Relaxed surfaces of ZnMg2S3 (Cmc21)

Miller indices refer to the conventional cell with roughly a = 11.8 Å, b = 6.8 Å, c = 6.4 Å. A slab's termination, or an adsorbate's site, needn't be the most stable one. Unless it was free, the lattice is the bulk crystal's, which may come from another functional.

A (100) slab (8 Mg, 12 S and 4 Zn atoms), relaxed in r2SCAN+rVV10 with the first 8 atoms held:
24
Lattice="6.366 0 0 0 6.8296 0 0 0 24.2463" pbc="T T F"
Mg 3.195 1.151 11.123
Mg 0.012 5.678 11.123
S 0.75 1.175 11.169
S 3.933 5.655 11.169
Zn 0 2.301 13.077
S 4.027 2.354 13.077
S 0.844 4.475 13.077
Zn 3.183 4.529 13.077
S 0.81 1.144 7.066
S 3.993 5.685 7.066
Zn 2.944 0.754 7.599
Zn 6.127 6.076 7.599
S 3.942 2.223 9.064
Mg 0.037 2.27 9.062
S 0.759 4.607 9.064
Mg 3.22 4.56 9.062
S 0.768 1.188 14.984
S 3.951 5.641 14.984
Mg 3.23 1.149 15.081
Mg 0.047 5.68 15.081
Mg 6.161 2.56 16.718
Mg 2.978 4.269 16.718
S 3.888 2.14 17.175
S 0.705 4.69 17.175

A (110) slab (8 Mg, 12 S and 4 Zn atoms), relaxed in r2SCAN+rVV10:
24
Lattice="6.366 0 0 0 6.8317 0 0 0 24.3135" pbc="T T F"
S 0.867 3.856 7.072
S 3.912 6.302 7.105
Mg 6.205 5.929 7.55
Zn 2.962 4.354 7.659
Mg 3.246 0.598 9.132
Mg 0.085 2.843 9.111
S 3.99 2.932 9.154
S 0.791 0.511 9.271
S 0.798 4.049 11.139
Mg 3.249 4.025 11.217
Zn 0.043 6.269 11.226
S 4.064 6.332 11.198
S 0.881 0.5 13.116
Zn 3.226 0.563 13.087
Mg 0.066 2.807 13.096
S 3.981 2.782 13.174
S 3.974 6.321 15.042
S 0.807 3.9 15.159
Mg 3.268 3.989 15.203
Mg 0.063 6.234 15.182
Zn 6.145 2.478 16.654
Mg 3.022 0.902 16.764
S 0.729 0.529 17.208
S 4.05 2.976 17.242

A (310) slab (12 Mg, 18 S and 6 Zn atoms), relaxed in r2SCAN+rVV10:
36
Lattice="6.366 0 0 0 11.8304 0 0 0 22.4386" pbc="T T F"
S 3.885 0.993 7.017
S 4.018 5 7.128
S 3.876 8.819 7.114
Mg 6.121 1.008 7.644
Mg 6.136 8.808 7.683
Zn 6.096 4.967 7.833
Mg 3.278 2.978 8.226
Zn 3.308 6.892 8.22
Mg 3.263 10.857 8.25
S 0.806 3.033 8.399
S 0.912 6.825 8.403
S 0.795 10.838 8.476
S 4.032 6.912 10.512
S 4.007 2.883 10.616
S 4.083 10.926 10.616
Mg 0.107 6.902 10.738
Zn 0.057 10.867 10.736
Mg 0.088 2.935 10.763
Zn 3.24 0.969 11.702
Mg 3.29 4.933 11.7
Mg 3.271 8.9 11.676
S 0.9 0.909 11.823
S 0.824 8.953 11.822
S 0.849 4.923 11.927
S 3.978 0.998 13.963
S 4.095 5.011 14.036
S 3.989 8.802 14.039
Mg 0.08 0.978 14.188
Zn 0.125 4.943 14.219
Mg 0.095 8.858 14.213
Zn 2.913 6.868 14.606
Mg 2.953 3.027 14.756
Mg 2.938 10.827 14.795
S 0.693 3.017 15.325
S 0.835 6.835 15.311
S 0.702 10.842 15.421

A (010) slab (12 Mg, 18 S and 6 Zn atoms), relaxed in r2SCAN+rVV10:
36
Lattice="6.366 0 0 0 11.8341 0 0 0 22.4435" pbc="T T F"
S 0.821 0 7.02
S 0.705 3.998 7.118
S 0.705 7.836 7.118
Mg 2.961 3.96 7.696
Mg 2.961 7.874 7.696
Zn 2.868 0 7.798
Mg 0.088 1.95 8.23
Zn 0.132 5.917 8.237
Mg 0.088 9.885 8.23
S 3.981 1.899 8.407
S 3.981 9.936 8.407
S 4.105 5.917 8.483
S 0.928 5.917 10.504
S 0.822 1.902 10.622
S 0.822 9.932 10.622
Zn 3.264 5.917 10.699
Mg 3.269 1.95 10.773
Mg 3.269 9.884 10.773
Zn 0.081 0 11.744
Mg 0.086 3.967 11.67
Mg 0.086 7.867 11.67
S 4.005 4.015 11.822
S 4.005 7.819 11.822
S 4.111 0 11.94
S 0.922 0 13.961
S 0.798 4.018 14.037
S 0.798 7.816 14.037
Zn 3.315 0 14.206
Mg 3.271 3.968 14.214
Mg 3.271 7.867 14.214
Zn 6.051 5.917 14.645
Mg 6.144 1.957 14.747
Mg 6.144 9.877 14.747
S 3.888 1.919 15.326
S 3.888 9.915 15.326
S 4.004 5.917 15.424

A (100) slab (16 Mg, 24 S and 8 Zn atoms), relaxed in r2SCAN+rVV10:
48
Lattice="6.366 0 0 0 13.6591 0 0 0 26.1541" pbc="T T F"
S 0.833 1.145 7.097
S 4.016 12.514 7.097
Zn 2.951 0.731 7.648
Zn 6.134 12.928 7.648
Mg 0.098 2.402 9.041
S 0.725 4.718 8.952
S 3.908 8.941 8.952
Mg 3.281 11.258 9.041
S 3.984 2.233 9.072
S 0.801 11.426 9.072
Mg 2.989 4.395 9.42
Mg 6.172 9.264 9.42
S 0.808 1.216 11.133
Mg 0.069 5.639 11.062
Mg 3.252 8.02 11.062
S 3.991 12.443 11.133
Mg 3.264 1.113 11.15
S 3.982 5.67 11.184
S 0.799 7.989 11.184
Mg 0.081 12.546 11.15
Zn 0.081 2.308 13.077
S 4.091 2.353 13.077
S 0.888 4.492 13.077
Zn 3.223 4.534 13.077
Zn 0.04 9.125 13.077
S 4.071 9.167 13.077
S 0.908 11.306 13.077
Zn 3.264 11.352 13.077
Mg 3.264 1.113 15.004
S 0.808 1.216 15.021
S 3.982 5.67 14.97
S 0.799 7.989 14.97
S 3.991 12.443 15.021
Mg 0.081 12.546 15.004
Mg 0.069 5.639 15.092
Mg 3.252 8.02 15.092
Mg 2.989 4.395 16.734
Mg 6.172 9.264 16.734
S 3.984 2.233 17.082
Mg 0.098 2.402 17.113
Mg 3.281 11.258 17.113
S 0.801 11.426 17.082
S 0.725 4.718 17.202
S 3.908 8.941 17.202
Zn 2.951 0.731 18.506
Zn 6.134 12.928 18.506
S 0.833 1.145 19.057
S 4.016 12.514 19.057
